Relaxed structures: I222 Ag2BaSnSe4(010) on R-3m GeSb2Te4(0001)

1 cell of Ag2BaSnSe4(010) on 4 of GeSb2Te4(0001), with [100] along [10-10]; the film is strained by +3.4% and +2.0% in the plane and −3.1% along its normal. The learned potential PET-MAD placed the film on the substrate, for up to three pairs of terminations. DFT then relaxed up to 6 Å on each side of the interface, with the rest of the substrate held and the rest of the film rigid, and the same atoms of each slab alone.

The interface (12 Ag, 6 Ba, 8 Ge, 16 Sb, 24 Se, 6 Sn and 32 Te atoms), relaxed in r2SCAN+rVV10:
104
Lattice="0 7.3783 0 -8.5197 0 0 0 0 61.44" pbc="T T F"
Te -8.518 2.46 6.631
Te -4.258 2.46 6.631
Te -6.388 6.149 6.631
Te -2.128 6.149 6.631
Sb -6.384 1.232 8.331
Sb -2.124 1.232 8.331
Sb -8.514 4.921 8.331
Sb -4.254 4.921 8.331
Te -8.518 0.002 10.341
Te -4.258 0.002 10.341
Te -6.388 3.692 10.341
Te -2.129 3.692 10.341
Ge -4.26 2.459 11.997
Ge 0 2.459 11.997
Ge -6.39 6.149 11.997
Ge -2.13 6.149 11.997
Te -6.39 1.23 13.686
Te -2.13 1.23 13.686
Te -4.26 4.919 13.686
Te 0 4.919 13.686
Sb -4.26 0 15.695
Sb 0 0 15.695
Sb -6.39 3.689 15.695
Sb -2.13 3.689 15.695
Te -4.26 2.459 17.395
Te 0 2.459 17.395
Te -6.39 6.149 17.395
Te -2.13 6.149 17.395
Te -6.39 1.23 20.35
Te -2.13 1.23 20.35
Te -4.26 4.919 20.35
Te 0 4.919 20.35
Sb -4.26 0 22.05
Sb 0 0 22.05
Sb -6.39 3.689 22.05
Sb -2.13 3.689 22.05
Te -4.26 2.459 24.059
Te 0 2.459 24.059
Te -6.39 6.149 24.059
Te -2.13 6.149 24.059
Ge -6.39 1.23 25.747
Ge -2.13 1.23 25.747
Ge -4.26 4.919 25.747
Ge 0 4.919 25.747
Te -6.417 3.671 27.418
Te -2.121 3.715 27.442
Te -8.507 7.377 27.419
Te -4.251 7.373 27.441
Sb -8.516 2.498 29.42
Sb -4.274 2.454 29.44
Sb -2.132 6.131 29.449
Sb -6.405 6.173 29.402
Te -6.373 1.198 31.081
Te -4.237 4.954 31.129
Te -2.199 1.273 31.164
Te -8.507 4.894 31.163
Se -0.012 0.164 33.813
Se -5.419 3.158 33.81
Sn -6.968 1.651 35.145
Ba -2.706 1.648 35.197
Ag -8.394 5.429 35.227
Ag -5.512 5.241 35.262
Se -5.456 0.082 36.529
Se -8.481 3.221 36.521
Se -4.148 3.807 37.418
Se -1.268 6.854 37.412
Ag -4.215 1.622 38.812
Ag -1.212 1.657 38.81
Ba -6.971 5.33 38.831
Sn -2.706 5.33 38.855
Se -1.236 3.809 40.266
Se -4.182 6.846 40.263
Se -8.442 0.145 41.017
Se -5.498 3.132 41.017
Ag -8.497 5.341 42.45
Ag -5.444 5.318 42.445
Sn -6.968 1.636 42.465
Ba -2.711 1.639 42.457
Se -5.496 0.12 43.887
Se -8.442 3.156 43.885
Se -4.183 3.834 44.639
Se -1.239 6.821 44.639
Ag -1.184 1.629 46.066
Ag -4.237 1.652 46.071
Ba -6.97 5.328 46.078
Sn -2.708 5.325 46.087
Se -1.236 3.809 47.509
Se -4.182 6.846 47.507
Se -8.442 0.145 48.26
Se -5.498 3.132 48.26
Sn -6.968 1.636 49.709
Ba -2.711 1.639 49.7
Ag -8.497 5.341 49.693
Ag -5.444 5.318 49.688
Se -5.505 0.105 51.116
Se -8.438 3.168 51.111
Se -4.173 3.724 52.06
Se -1.256 6.924 52.061
Ba -6.976 5.319 53.227
Ag -4.16 1.458 53.315
Ag -1.264 1.814 53.309
Sn -2.718 5.326 53.492
Se -1.094 3.894 54.802
Se -4.341 6.755 54.806

The strained slab of I222 Ag2BaSnSe4(010) alone (12 Ag, 6 Ba, 24 Se and 6 Sn atoms), relaxed in r2SCAN+rVV10:
48
Lattice="0 7.3783 0 -8.5197 0 0 0 0 34.56" pbc="T T F"
Se -0.084 0.206 6.74
Se -5.353 3.058 6.741
Sn -6.978 1.632 8.045
Ag -5.552 5.126 8.246
Ag -8.409 5.518 8.249
Ba -2.719 1.631 8.326
Se -5.529 0.022 9.473
Se -8.429 3.242 9.472
Se -4.172 3.799 10.448
Se -1.262 6.843 10.45
Ag -4.248 1.605 11.823
Ag -1.189 1.661 11.822
Ba -6.977 5.321 11.838
Sn -2.716 5.319 11.877
Se -1.243 3.802 13.284
Se -4.189 6.839 13.282
Se -8.449 0.138 14.036
Se -5.505 3.125 14.036
Sn -6.975 1.629 15.484
Ba -2.717 1.632 15.476
Ag -8.504 5.334 15.468
Ag -5.45 5.311 15.463
Se -5.503 0.113 16.906
Se -8.449 3.15 16.904
Se -4.189 3.827 17.657
Se -1.245 6.814 17.657
Ag -4.244 1.645 19.09
Ag -1.191 1.622 19.085
Ba -6.977 5.321 19.097
Sn -2.715 5.319 19.106
Se -1.243 3.802 20.528
Se -4.189 6.839 20.525
Se -8.449 0.138 21.279
Se -5.505 3.125 21.279
Sn -6.975 1.629 22.727
Ba -2.717 1.632 22.719
Ag -8.504 5.334 22.712
Ag -5.45 5.311 22.707
Se -5.512 0.098 24.134
Se -8.445 3.161 24.13
Se -4.179 3.717 25.078
Se -1.263 6.917 25.08
Ba -6.983 5.313 26.246
Ag -4.167 1.451 26.333
Ag -1.271 1.807 26.328
Sn -2.724 5.319 26.511
Se -1.101 3.887 27.821
Se -4.347 6.748 27.824
